Relaxed point defects in Cu2Ga2TeSe3 (C2)

Each is one defect in a periodic cell, named by the atoms that it adds and removes. Nearby atoms may have rearranged, and its site needn't be the most stable one. Unless it was free, the lattice is the bulk crystal's, which may come from another functional.

One Se vacancy (Cu12Ga12Se17Te6, charge +2), relaxed in r2SCAN:
47
Lattice="3.768 -8.5615 5.1347 3.768 8.5615 5.1347 -5.1117 0 10.2456" pbc="T T T"
Se 1.245 -4.243 3.845
Cu -0.966 -0.397 4.638
Te 3.718 -1.451 5.195
Cu 1.784 -2.992 5.832
Cu 1.864 3.2 6.348
Se 0 -1.445 6.461
Ga 4.211 -5.058 6.569
Ga 4.453 0.171 7.126
Ga 4.366 5.763 7.126
Se 2.498 1.469 7.733
Se 2.493 7.231 7.667
Se 2.474 -4.114 7.825
Ga 0.556 -5.605 8.254
Ga 0.561 0.107 8.275
Ga 0.552 5.876 8.313
Se -1.313 1.509 8.945
Se -1.332 -4.243 8.987
Se 5.037 -1.298 8.995
Cu -3.103 0.04 9.525
Cu 3.246 -2.735 9.639
Cu 3.186 2.861 9.562
Te 1.255 -7.098 10.256
Te 1.184 -1.421 10.277
Te 1.206 4.284 10.264
Cu -0.806 -2.881 10.916
Cu -0.758 2.804 10.877
Cu 5.544 0.032 10.952
Se -2.64 -1.393 11.435
Se 3.764 1.534 11.503
Se 3.687 -4.112 11.568
Ga 1.909 0.142 12.222
Ga 1.84 -5.552 12.255
Ga 1.825 5.802 12.281
Se -0.084 -4.173 12.816
Se -0.057 1.518 12.785
Se -0.055 7.255 12.821
Ga -1.528 -0.29 13.205
Ga -1.978 -5.604 13.328
Ga -1.967 5.885 13.416
Se 2.431 -1.308 14.123
Cu 0.631 -2.839 14.695
Cu 0.652 2.807 14.689
Te -1.365 4.222 15.335
Te -1.333 -7.119 15.375
Cu 3.034 0.004 16.055
Se 1.28 -4.153 16.633
Se 1.213 1.49 16.612

One Se vacancy (Cu12Ga12Se17Te6, charge -2), relaxed in r2SCAN:
47
Lattice="3.768 -8.5615 5.1347 3.768 8.5615 5.1347 -5.1117 0 10.2456" pbc="T T T"
Se 1.24 1.448 3.865
Cu -0.638 0.049 4.458
Te 3.649 -1.612 5.257
Te 3.787 -6.862 5.43
Cu 1.791 2.784 5.785
Cu 1.561 -3.152 6.049
Se -0.09 -1.362 6.383
Ga 4.411 0.069 7.123
Ga 4.393 5.779 7.108
Ga 0.834 -4.915 7.655
Ga 4.135 -4.884 7.732
Se 2.49 1.487 7.692
Se 2.493 7.202 7.696
Ga 0.568 0.071 8.26
Ga 0.587 5.785 8.279
Se 5.079 -1.349 9.003
Se -1.327 1.477 8.965
Se 4.993 4.305 8.981
Cu 3.421 -3.128 9.351
Cu 3.186 2.783 9.603
Cu -3.23 0.105 9.71
Te 1.206 -6.87 9.949
Te 1.314 -1.611 10.131
Te 1.211 4.269 10.307
Cu -0.786 -2.911 10.881
Cu 5.632 0.054 10.937
Cu -0.777 2.786 10.974
Se 3.755 -4.248 11.541
Se -2.584 -1.39 11.532
Se 3.737 1.438 11.518
Se -2.531 4.358 11.57
Ga 1.823 -5.667 12.148
Ga 1.904 0.019 12.154
Ga 1.765 5.884 12.317
Se -0.066 -4.228 12.812
Se -0.068 1.357 12.814
Se -0.063 7.416 12.815
Ga -1.894 5.888 13.313
Ga -1.952 -5.67 13.478
Ga -2.04 0.026 13.476
Se 2.448 -1.392 14.101
Se 2.393 4.35 14.059
Cu 0.635 -2.904 14.745
Cu 0.64 2.781 14.658
Te -1.343 4.268 15.321
Cu 3.101 0.105 15.919
Se 1.194 1.473 16.663

One Se vacancy (Cu12Ga12Se17Te6, charge +1, atomic moments summing to 0.7 μB), loosely relaxed in r2SCAN:
47
Lattice="3.768 -8.5615 5.1347 3.768 8.5615 5.1347 -5.1117 0 10.2456" pbc="T T T"
Se 1.267 -4.255 3.833
Cu -0.864 -0.392 4.625
Cu 2.008 -3.03 5.843
Ga 4.105 -4.767 6.291
Cu 1.893 3.149 6.321
Se 0.09 -1.489 6.439
Ga 4.425 0.067 7.071
Ga 4.442 5.794 7.083
Se 2.523 1.444 7.744
Se 2.529 7.236 7.654
Se 2.478 -4.17 7.901
Ga 0.539 -5.633 8.252
Ga 0.591 0.074 8.275
Ga 0.587 5.88 8.296
Se -1.332 -4.241 8.991
Se 5.065 -1.292 9.007
Se -1.297 1.473 8.952
Cu -3.088 -0.014 9.614
Cu 3.217 2.846 9.583
Cu 3.275 -2.73 9.661
Te 1.265 -7.147 10.247
Te 1.196 -1.436 10.292
Te 1.227 4.283 10.255
Cu -0.798 -2.89 10.919
Cu -0.702 2.772 10.89
Cu 5.564 0.075 10.957
Se -2.579 -1.378 11.527
Se 3.716 1.491 11.533
Se -2.466 4.389 11.523
Se 3.715 -4.146 11.572
Ga 1.858 -5.596 12.256
Ga 1.783 0.145 12.277
Ga 1.865 5.805 12.268
Se -0.087 -4.223 12.789
Se -0.138 1.502 12.817
Se -0.024 7.256 12.843
Ga -1.997 -5.674 13.298
Ga -2.327 0.314 13.43
Ga -1.947 5.878 13.415
Se 2.434 -1.349 14.117
Cu 0.654 2.794 14.638
Cu 0.636 -2.942 14.693
Te -1.329 -1.406 15.302
Te -1.34 4.223 15.34
Te -1.304 -7.068 15.394
Cu 3.023 -0.032 16.057
Se 1.185 1.452 16.58

One Se vacancy (Cu12Ga12Se17Te6, charge -1, atomic moments summing to 0.8 μB), loosely relaxed in r2SCAN:
47
Lattice="3.768 -8.5615 5.1347 3.768 8.5615 5.1347 -5.1117 0 10.2456" pbc="T T T"
Se 1.204 1.524 3.836
Se 1.276 -4.207 3.961
Cu -0.585 0.01 4.487
Te 3.657 -1.564 5.258
Te 3.778 -6.94 5.36
Cu 1.754 2.822 5.788
Se 0.005 -1.422 6.409
Cu 1.91 -3.297 6.543
Ga 4.407 0.097 7.136
Ga 4.417 5.782 7.174
Ga 4.165 -5.018 7.404
Se 2.49 1.527 7.69
Se 2.494 7.207 7.697
Ga 0.8 -5.037 7.973
Ga 0.572 0.101 8.247
Ga 0.565 5.788 8.213
Cu 3.093 -3.275 8.878
Se 4.984 -1.411 8.98
Se -1.324 1.496 8.952
Cu 3.221 2.816 9.594
Cu -3.185 0.074 9.675
Te 1.21 -6.947 10.021
Te 1.307 -1.56 10.13
Te 1.209 4.277 10.261
Cu -0.779 -2.873 10.893
Cu 5.575 0.012 10.91
Cu -0.758 2.793 10.957
Se 3.702 -4.198 11.421
Se -2.583 -1.369 11.541
Se 3.772 1.514 11.544
Se -2.507 4.374 11.539
Ga 1.841 -5.62 12.159
Ga 1.925 0.07 12.17
Ga 1.791 5.881 12.274
Se -0.068 -4.209 12.814
Se -0.067 1.394 12.816
Se -0.063 7.386 12.816
Ga -1.921 5.885 13.353
Ga -1.975 -5.625 13.465
Ga -2.062 0.077 13.457
Se 2.447 -1.37 14.09
Se 2.371 4.37 14.091
Cu 0.633 -2.869 14.738
Cu 0.622 2.793 14.676
Te -1.342 4.28 15.366
Cu 3.056 0.072 15.954
Se 1.19 1.489 16.675

One Te vacancy (Cu12Ga12Se18Te5, charge +2), relaxed in r2SCAN:
47
Lattice="3.768 -8.5615 5.1347 3.768 8.5615 5.1347 -5.1117 0 10.2456" pbc="T T T"
Se 1.213 -4.201 3.824
Se 1.23 1.432 3.878
Cu -0.591 -0.021 4.505
Cu 1.758 -2.798 5.718
Cu 1.759 2.842 5.783
Se -0.028 -1.355 6.417
Ga 4.334 0.148 7.143
Ga 4.342 5.873 7.101
Se 2.422 -4.191 7.579
Ga 4.542 -5.233 7.669
Se 2.449 1.545 7.704
Se 2.488 7.29 7.707
Ga 0.542 -5.608 8.279
Ga 0.569 0.105 8.298
Ga 0.583 5.847 8.259
Se -1.322 -4.199 8.99
Se 5.011 -1.357 8.957
Se -1.317 1.526 9.013
Cu 3.227 -2.937 9.494
Cu -2.76 -0.27 9.492
Cu 3.181 2.857 9.561
Te 1.211 -7.131 10.257
Te 1.211 -1.494 10.253
Te 1.214 4.306 10.256
Cu -0.806 -2.928 11.016
Cu 5.19 -0.27 11.02
Cu -0.753 2.857 10.957
Se 3.745 -4.198 11.524
Se 3.742 1.52 11.502
Se -2.591 -1.351 11.558
Ga 1.88 -5.605 12.234
Ga 1.854 0.098 12.212
Ga 1.844 5.846 12.254
Se -0.022 1.543 12.812
Se -0.059 7.294 12.806
Ga -2.116 -5.242 12.854
Se -0.002 -4.188 12.931
Ga -1.911 0.152 13.372
Ga -1.913 5.877 13.413
Se 2.45 -1.359 14.097
Cu 0.665 2.843 14.732
Cu 0.664 -2.803 14.796
Te -1.342 -1.398 15.379
Te -1.342 4.276 15.38
Cu 3.011 -0.023 16.007
Se 1.191 1.43 16.637
Se 1.216 -4.199 16.692

One Te vacancy (Cu12Ga12Se18Te5, charge -2), loosely relaxed in r2SCAN:
47
Lattice="3.768 -8.5615 5.1347 3.768 8.5615 5.1347 -5.1117 0 10.2456" pbc="T T T"
Se 1.277 -4.181 3.858
Se 1.273 1.541 3.884
Cu -0.519 0.063 4.468
Te 3.767 -1.461 5.136
Te 3.766 4.327 5.133
Cu 1.726 -2.875 5.84
Cu 1.782 2.863 5.838
Se -0.027 -1.302 6.421
Ga 4.404 -6.124 6.547
Ga 4.421 0.17 7.04
Ga 4.427 5.818 7.174
Se 2.572 -4.283 7.595
Se 2.49 1.546 7.735
Se 2.527 7.324 7.675
Ga 0.593 5.914 8.235
Ga 0.638 -5.484 8.262
Ga 0.571 0.153 8.299
Se 5.005 -1.298 8.95
Se -1.325 -4.167 8.981
Se -1.326 1.584 8.997
Cu 3.211 -2.903 9.474
Cu -2.907 -0.094 9.562
Cu 3.218 2.952 9.563
Te 1.211 -7.085 10.257
Te 1.208 -1.47 10.253
Te 1.215 4.375 10.257
Cu -0.802 -2.899 11.031
Cu 5.331 -0.114 10.963
Cu -0.794 2.958 10.955
Se 3.744 -4.161 11.528
Se 3.753 1.574 11.519
Se -2.59 -1.298 11.567
Ga 1.851 0.148 12.211
Ga 1.787 -5.48 12.25
Ga 1.834 5.916 12.279
Se -0.069 1.542 12.779
Se -0.091 7.335 12.846
Se -0.15 -4.276 12.911
Ga -1.995 5.835 13.344
Ga -1.998 0.168 13.477
Ga -1.947 -6.13 13.962
Se 2.454 -1.303 14.092
Cu 0.694 -2.87 14.67
Cu 0.634 2.861 14.673
Cu 2.937 0.059 16.049
Se 1.149 1.545 16.631
Se 1.156 -4.163 16.659

One Ga vacancy (Cu12Ga11Se18Te6, charge -3), loosely relaxed in r2SCAN:
47
Lattice="3.768 -8.5615 5.1347 3.768 8.5615 5.1347 -5.1117 0 10.2456" pbc="T T T"
Se 1.267 -4.206 3.832
Se 1.203 1.521 3.763
Cu -0.507 0.021 4.446
Te 3.713 4.307 5.107
Te 3.839 -6.942 5.309
Cu 1.748 2.746 5.734
Cu 1.76 -2.896 5.872
Se -0.041 -1.337 6.407
Ga 4.406 0.086 7.124
Ga 4.418 5.821 7.101
Se 2.522 -4.26 7.656
Se 2.504 1.524 7.698
Se 2.501 7.244 7.679
Ga 0.622 -5.451 8.25
Ga 0.597 5.831 8.232
Ga 0.572 0.14 8.27
Se -1.377 -4.2 8.985
Se 5.032 -1.355 8.989
Se -1.317 1.516 8.991
Cu 3.176 -2.901 9.485
Cu -3.221 0.07 9.64
Cu 3.237 2.849 9.597
Te 1.202 -7.115 10.229
Te 1.23 -1.425 10.251
Te 1.232 4.294 10.253
Cu -0.785 -2.856 10.926
Cu 5.663 0.059 10.871
Cu -0.816 2.932 10.956
Se 3.744 -4.219 11.51
Se -2.573 -1.339 11.55
Se 3.76 1.507 11.561
Ga 1.84 -5.585 12.237
Ga 1.839 0.164 12.238
Ga 1.828 5.865 12.26
Se -0.069 -4.192 12.812
Se -0.097 1.514 12.817
Se -0.047 7.285 12.854
Ga -1.972 5.804 13.244
Ga -1.934 -5.701 13.474
Ga -2.077 0.158 13.493
Se 2.466 -1.351 14.087
Cu 0.584 2.843 14.711
Cu 0.724 -2.912 14.751
Te -1.323 -1.475 15.384
Cu 2.989 -0.009 16.063
Se 1.167 1.492 16.648
Se 1.121 -4.231 16.687

One Ga vacancy (Cu12Ga11Se18Te6, charge -2, atomic moments summing to 0.8 μB), loosely relaxed in r2SCAN:
47
Lattice="3.768 -8.5615 5.1347 3.768 8.5615 5.1347 -5.1117 0 10.2456" pbc="T T T"
Se 1.249 -4.201 3.844
Se 1.202 1.533 3.751
Cu -0.498 0.033 4.451
Te 3.724 4.284 5.106
Te 3.836 -6.93 5.348
Cu 1.747 2.746 5.728
Cu 1.75 -2.875 5.868
Se -0.043 -1.334 6.401
Ga 4.403 0.095 7.128
Ga 4.41 5.812 7.097
Se 2.516 -4.252 7.622
Se 2.488 1.527 7.7
Se 2.509 7.247 7.683
Ga 0.626 -5.494 8.235
Ga 0.599 5.839 8.235
Ga 0.564 0.134 8.272
Se -1.356 -4.216 8.985
Se 5.039 -1.356 8.988
Se -1.335 1.524 8.997
Cu 3.194 -2.913 9.472
Cu -3.218 0.059 9.647
Cu 3.223 2.849 9.595
Te 1.206 -7.118 10.233
Te 1.225 -1.452 10.24
Te 1.229 4.301 10.255
Cu -0.796 -2.859 10.923
Cu 5.673 0.063 10.872
Cu -0.809 2.931 10.951
Se 3.747 -4.219 11.513
Se 3.759 1.494 11.539
Se -2.58 -1.336 11.551
Ga 1.83 -5.572 12.234
Ga 1.844 0.141 12.239
Ga 1.836 5.852 12.269
Se -0.082 -4.184 12.822
Se -0.088 1.512 12.804
Se -0.042 7.291 12.856
Ga -1.959 5.797 13.255
Ga -1.949 -5.683 13.486
Ga -2.073 0.168 13.489
Se 2.466 -1.349 14.097
Cu 0.599 2.83 14.704
Cu 0.714 -2.899 14.752
Te -1.324 -1.461 15.383
Cu 2.987 -0.003 16.068
Se 1.139 -4.216 16.676
Se 1.173 1.499 16.667

One interstitial Se atom (Cu12Ga12Se19Te6, charge -2), relaxed in r2SCAN:
49
Lattice="3.768 -8.5615 5.1347 3.768 8.5615 5.1347 -5.1117 0 10.2456" pbc="T T T"
Se 1.287 -4.241 3.786
Se 1.267 1.555 3.784
Cu -0.585 0.113 4.35
Te 3.66 4.328 5.11
Te 3.792 -1.508 5.212
Te 3.889 -6.889 5.306
Cu 1.662 -2.884 5.766
Cu 1.721 2.811 5.786
Se -0.06 -1.289 6.282
Ga 4.811 -5.196 7.089
Ga 4.508 0.177 7.133
Ga 4.388 5.798 7.085
Se 1.961 -4.435 7.551
Se 2.499 1.493 7.633
Se 2.483 7.219 7.697
Se 4.53 -3.092 8.137
Ga 0.611 0.067 8.18
Ga 0.569 5.801 8.249
Ga 0.146 -5.575 8.324
Se -1.273 1.405 8.945
Se 5.673 -0.47 9.068
Cu 3.329 2.735 9.493
Cu 2.714 -3.368 9.584
Cu -3.171 0.057 9.623
Te 1.135 -7.11 10.216
Te 1.152 -1.518 10.185
Te 1.432 4.286 10.179
Cu -0.412 2.645 10.77
Cu -0.871 -2.862 10.948
Cu 5.61 0.363 11.307
Se -1.987 4.317 11.284
Se 3.665 -4.299 11.578
Se -2.633 -1.34 11.556
Se 3.552 1.476 11.568
Ga 1.787 -0.014 12.196
Ga 1.814 5.919 12.184
Ga 1.795 -5.655 12.27
Se -0.068 -4.187 12.799
Se -0.075 1.416 12.789
Se -0.043 7.317 12.816
Ga -2.004 5.894 13.303
Ga -1.939 -5.647 13.359
Ga -2.008 0.068 13.487
Se 2.455 -1.382 14.095
Se 2.163 4.474 14.135
Cu 0.457 2.857 14.616
Cu 0.704 -2.937 14.72
Cu 2.957 0.003 16.049
Se 1.201 1.61 16.499

One interstitial Se atom (Cu12Ga12Se19Te6, charge -1, atomic moments summing to 0.7 μB), loosely relaxed in r2SCAN:
49
Lattice="3.768 -8.5615 5.1347 3.768 8.5615 5.1347 -5.1117 0 10.2456" pbc="T T T"
Se 1.257 -4.217 3.787
Se 1.227 1.561 3.792
Cu -0.569 0.074 4.387
Te 3.728 4.254 5.127
Te 3.839 -6.939 5.242
Te 3.8 -1.446 5.205
Cu 1.729 -2.878 5.739
Cu 1.731 2.811 5.774
Se -0.038 -1.336 6.291
Ga 4.487 0.267 7.116
Ga 4.387 5.826 7.072
Ga 4.534 -5.197 7.18
Se 2.092 -4.346 7.597
Se 2.475 1.531 7.654
Se 2.48 7.228 7.702
Ga 0.62 0.056 8.172
Ga 0.562 5.818 8.249
Ga 0.271 -5.619 8.315
Se 4.643 -2.849 8.251
Se -1.307 1.351 8.902
Se 5.606 -0.504 9.068
Cu 3.257 2.816 9.516
Cu -3.203 0.009 9.606
Cu 2.801 -3.286 9.655
Te 1.159 -7.139 10.237
Te 1.173 -1.482 10.207
Te 1.314 4.283 10.204
Cu -0.521 2.609 10.747
Cu -0.849 -2.847 10.935
Se -2.206 4.169 11.221
Cu 5.573 0.318 11.272
Se -2.622 -1.334 11.546
Se 3.686 -4.305 11.6
Se 3.565 1.516 11.553
Ga 1.788 0.03 12.214
Ga 1.832 5.89 12.191
Ga 1.795 -5.647 12.273
Se -0.065 -4.167 12.789
Se -0.077 1.454 12.787
Se -0.079 7.237 12.81
Ga -1.852 5.6 13.189
Ga -1.95 -5.596 13.347
Ga -2.011 0.105 13.459
Se 2.45 -1.367 14.093
Se 2.283 4.448 14.118
Cu 0.566 2.859 14.607
Cu 0.68 -2.896 14.704
Cu 2.968 -0.023 16.059
Se 1.241 1.609 16.518

One interstitial Te atom (Cu12Ga12Se18Te7, charge -2), loosely relaxed in r2SCAN:
49
Lattice="3.768 -8.5615 5.1347 3.768 8.5615 5.1347 -5.1117 0 10.2456" pbc="T T T"
Se 1.293 -4.249 3.79
Se 1.241 1.513 3.779
Cu -0.596 0.06 4.338
Te 3.716 4.232 5.129
Te 3.796 -1.47 5.204
Cu 1.687 2.812 5.74
Cu 1.698 -2.897 5.768
Se -0.049 -1.319 6.27
Ga 4.734 -5.149 7.146
Ga 4.484 0.297 7.091
Ga 4.385 5.782 7.077
Se 1.994 -4.422 7.587
Se 2.448 1.542 7.62
Se 2.464 7.199 7.663
Ga 0.613 0.059 8.149
Ga 0.558 5.783 8.249
Te 4.601 -2.802 8.287
Ga 0.152 -5.554 8.355
Se -1.293 1.348 8.925
Se 5.587 -0.243 9.081
Cu 3.346 2.72 9.493
Cu 2.59 -3.405 9.677
Cu -3.201 0.041 9.656
Te 1.14 -7.135 10.215
Te 1.119 -1.473 10.206
Te 1.44 4.277 10.181
Cu -0.378 2.586 10.719
Cu -0.874 -2.859 10.963
Se -2.001 4.225 11.183
Cu 5.623 0.434 11.366
Se 3.633 -4.337 11.605
Se -2.646 -1.352 11.556
Se 3.549 1.515 11.601
Ga 1.794 0.008 12.212
Ga 1.816 5.923 12.177
Ga 1.765 -5.692 12.284
Se -0.071 -4.188 12.8
Se -0.079 1.417 12.774
Se -0.063 7.308 12.829
Ga -1.759 5.619 13.158
Ga -1.937 -5.66 13.36
Ga -2.021 0.065 13.479
Se 2.451 -1.389 14.088
Se 2.175 4.505 14.137
Cu 0.526 2.833 14.577
Cu 0.675 -2.921 14.714
Te -1.208 -6.863 15.56
Cu 2.966 -0.03 16.039
Se 1.253 1.62 16.473

One interstitial Te atom (Cu12Ga12Se18Te7, charge -1, atomic moments summing to 0.7 μB), loosely relaxed in r2SCAN:
49
Lattice="3.768 -8.5615 5.1347 3.768 8.5615 5.1347 -5.1117 0 10.2456" pbc="T T T"
Se 1.265 -4.234 3.794
Se 1.229 1.529 3.79
Cu -0.581 0.052 4.354
Te 3.759 4.202 5.139
Te 3.796 -1.429 5.189
Cu 1.733 -2.886 5.746
Cu 1.71 2.819 5.749
Se -0.032 -1.341 6.275
Ga 4.476 0.348 7.052
Ga 4.381 5.8 7.073
Ga 4.566 -5.222 7.195
Se 2.089 -4.368 7.6
Se 2.449 1.556 7.641
Se 2.466 7.202 7.675
Ga 0.621 0.054 8.15
Ga 0.546 5.801 8.239
Ga 0.255 -5.617 8.332
Te 4.63 -2.677 8.37
Se -1.303 1.33 8.905
Se 5.593 -0.286 9.059
Cu 3.264 2.796 9.519
Cu -3.193 -0.003 9.614
Cu 2.627 -3.354 9.721
Te 1.161 -7.155 10.234
Te 1.112 -1.457 10.219
Te 1.331 4.284 10.198
Cu -0.487 2.598 10.727
Cu -0.873 -2.865 10.955
Se -2.18 4.149 11.207
Cu 5.619 0.38 11.331
Se -2.643 -1.351 11.539
Se 3.651 -4.338 11.613
Se 3.57 1.518 11.569
Ga 1.798 0.029 12.216
Ga 1.838 5.899 12.182
Ga 1.771 -5.682 12.289
Se -0.064 -4.17 12.799
Se -0.073 1.447 12.772
Se -0.076 7.241 12.818
Ga -1.742 5.517 13.166
Ga -1.942 -5.607 13.348
Ga -2.01 0.09 13.437
Se 2.445 -1.378 14.091
Se 2.281 4.468 14.112
Cu 0.6 2.848 14.57
Cu 0.671 -2.899 14.718
Te -1.22 -6.91 15.501
Cu 2.973 -0.045 16.053
Se 1.284 1.627 16.483

Se in place of one Cu atom (Cu11Ga12Se19Te6, charge +1), loosely relaxed in r2SCAN:
48
Lattice="3.768 -8.5615 5.1347 3.768 8.5615 5.1347 -5.1117 0 10.2456" pbc="T T T"
Se 1.282 1.619 3.737
Se 1.246 -4.151 3.824
Se -1.086 -0.609 4.761
Cu 1.791 2.849 5.721
Cu 1.81 -2.856 5.789
Se 0.056 -1.541 6.815
Ga 4.518 -5.496 7.058
Ga 4.364 0.106 7.098
Ga 4.469 5.859 7.057
Se 2.395 7.181 7.389
Se 2.496 1.569 7.649
Se 2.552 -4.158 7.673
Ga 0.652 -5.558 8.167
Ga 0.555 5.817 8.245
Ga 0.655 0.238 8.444
Se 4.982 -1.358 8.948
Se -1.313 1.52 9.035
Se -1.284 -4.324 9.073
Cu 3.236 2.875 9.521
Cu 3.207 -2.879 9.595
Cu -3.114 0.002 9.579
Te 1.266 4.306 10.246
Te 1.063 -7.11 10.321
Te 1.261 -1.418 10.329
Cu 5.51 0.112 10.766
Cu -0.768 -2.845 10.921
Cu -0.746 2.913 10.936
Se 3.753 -4.238 11.514
Se -2.535 -1.314 11.508
Se 3.736 1.541 11.488
Ga 1.912 -5.565 12.319
Ga 1.867 0.163 12.281
Ga 1.79 5.711 12.379
Se -0.039 -4.184 12.783
Se -0.04 1.571 12.799
Se -0.043 7.239 12.84
Ga -1.972 -5.552 13.383
Ga -1.98 0.226 13.359
Ga -1.969 5.865 13.38
Se 2.465 -1.329 14.112
Cu 0.633 -2.806 14.641
Cu 0.633 2.807 14.731
Te -1.369 -1.385 15.316
Te -1.308 -7.08 15.355
Te -1.322 4.291 15.353
Cu 2.874 -0.031 16.115
Se 1.246 -4.097 16.59
Se 1.134 1.505 16.691

Se in place of one Ga atom (Cu12Ga11Se19Te6, charge +1), relaxed in r2SCAN:
48
Lattice="3.768 -8.5615 5.1347 3.768 8.5615 5.1347 -5.1117 0 10.2456" pbc="T T T"
Se 1.229 -4.2 3.834
Se 1.273 1.311 4.002
Cu -0.592 -0.068 4.455
Te 3.729 4.26 5.115
Te 3.768 -7.14 5.166
Cu 1.712 -2.796 5.738
Cu 1.768 2.766 5.815
Se -0.065 -1.338 6.423
Ga 4.407 0.12 7.129
Ga 4.393 5.823 7.089
Se 4.386 -5.367 7.213
Se 2.249 -4.021 7.696
Se 2.502 1.519 7.726
Se 2.488 7.22 7.678
Ga 0.581 5.826 8.24
Ga 0.478 -5.587 8.285
Ga 0.586 0.124 8.278
Se 5.022 -1.363 8.985
Se -1.295 1.519 8.968
Cu 3.185 -2.861 9.578
Cu -3.105 0.041 9.605
Cu 3.226 2.849 9.585
Te 1.217 -7.127 10.241
Te 1.194 -1.435 10.269
Te 1.25 4.318 10.262
Cu -0.801 -2.882 10.929
Cu 5.538 -0.002 10.928
Cu -0.672 2.814 10.914
Se -2.343 4.446 11.38
Se 3.753 -4.221 11.517
Se -2.58 -1.367 11.525
Se 3.73 1.511 11.53
Ga 1.854 -5.577 12.229
Ga 1.851 0.127 12.236
Ga 1.827 5.849 12.286
Se -0.054 -4.18 12.816
Se -0.059 1.508 12.833
Se -0.052 7.304 12.844
Ga -1.974 -5.561 13.388
Ga -1.94 0.064 13.404
Ga -1.928 5.854 13.369
Se 2.493 -1.32 14.093
Se 2.376 4.351 14.142
Cu 0.711 -2.822 14.656
Cu 0.606 2.814 14.747
Te -1.308 -1.47 15.398
Cu 2.996 0.003 16.056
Se 1.196 1.49 16.683

Te in place of one Cu atom (Cu11Ga12Se18Te7, charge +3), loosely relaxed in r2SCAN:
48
Lattice="3.768 -8.5615 5.1347 3.768 8.5615 5.1347 -5.1117 0 10.2456" pbc="T T T"
Se 1.516 1.886 3.674
Se 1.224 -4.221 3.837
Te -0.031 -0.148 4.461
Te 3.682 -1.421 5.075
Cu 1.68 -2.847 5.775
Cu 1.788 2.878 5.866
Se -0.095 -1.556 6.802
Ga 4.348 -5.38 6.904
Ga 4.403 0.084 7.095
Ga 4.466 5.781 7.089
Se 2.4 7.129 7.502
Se 2.458 -4.115 7.689
Se 2.494 1.506 7.675
Ga 0.585 -5.576 8.199
Ga 0.46 5.812 8.329
Ga 0.613 0.182 8.442
Se 4.938 -1.365 8.986
Se -1.327 1.515 9.029
Se -1.321 -4.292 9.081
Cu 3.201 2.829 9.539
Cu 3.162 -2.88 9.616
Cu -3.117 0.018 9.575
Te 1.223 -7.156 10.278
Te 1.208 -1.44 10.346
Te 1.226 4.267 10.253
Cu -0.831 -2.837 10.946
Cu 5.5 0.011 10.877
Cu -0.811 2.917 10.924
Se 3.743 -4.201 11.544
Se -2.596 -1.315 11.507
Se 3.74 1.521 11.504
Ga 1.893 -5.571 12.315
Ga 1.868 0.163 12.255
Ga 1.664 5.675 12.382
Se -0.085 -4.206 12.765
Se -0.016 1.594 12.777
Se -0.106 7.224 12.877
Ga -1.861 0.165 13.305
Ga -1.988 -5.602 13.368
Ga -2.037 5.854 13.404
Se 2.405 -1.307 14.137
Cu 0.597 -2.833 14.603
Cu 0.634 2.794 14.742
Te -1.354 -7.135 15.355
Te -1.325 4.265 15.361
Cu 3.014 -0.042 16.098
Se 1.192 -4.086 16.579
Se 1.211 1.465 16.647

Te in place of one Cu atom (Cu11Ga12Se18Te7, charge +1), loosely relaxed in r2SCAN:
48
Lattice="3.768 -8.5615 5.1347 3.768 8.5615 5.1347 -5.1117 0 10.2456" pbc="T T T"
Se 1.672 2.014 3.615
Se 1.212 -4.194 3.798
Te 3.609 -1.365 5.078
Te 0.109 0.353 5.096
Cu 1.723 -2.961 5.781
Cu 1.837 2.965 5.975
Se -0.089 -1.722 6.807
Ga 4.382 -5.452 6.867
Ga 4.403 0.093 7.099
Ga 4.33 5.921 7.128
Se 2.363 7.214 7.649
Se 2.513 -4.174 7.693
Se 2.562 1.532 7.748
Ga 0.623 -5.607 8.175
Ga 0.523 5.825 8.227
Ga 0.595 0.162 8.306
Se 4.961 -1.396 8.955
Se -1.36 1.477 8.97
Cu -3.156 -0.021 9.543
Cu 3.156 -2.86 9.608
Cu 3.234 2.859 9.612
Te 1.179 4.23 10.198
Te 1.235 -7.169 10.306
Te 1.2 -1.411 10.306
Cu -0.823 -2.84 10.891
Cu 5.52 -0.077 10.886
Cu -0.835 2.856 10.883
Se 3.695 -4.226 11.526
Se -2.619 -1.326 11.494
Se 3.774 1.481 11.502
Ga 1.87 0.148 12.24
Ga 1.817 -5.55 12.312
Ga 1.644 5.583 12.34
Se -0.125 -4.168 12.78
Se -0.009 1.578 12.764
Se -0.106 7.161 12.839
Ga -2.028 -5.588 13.335
Ga -1.915 0.19 13.254
Ga -2.04 5.791 13.38
Se 2.414 -1.341 14.09
Se 2.458 4.194 14.199
Cu 0.535 -2.766 14.616
Cu 0.614 2.763 14.744
Te -1.393 -7.159 15.305
Te -1.284 4.328 15.406
Cu 3.013 -0.106 16.054
Se 1.185 -4.092 16.51
Se 1.222 1.424 16.631
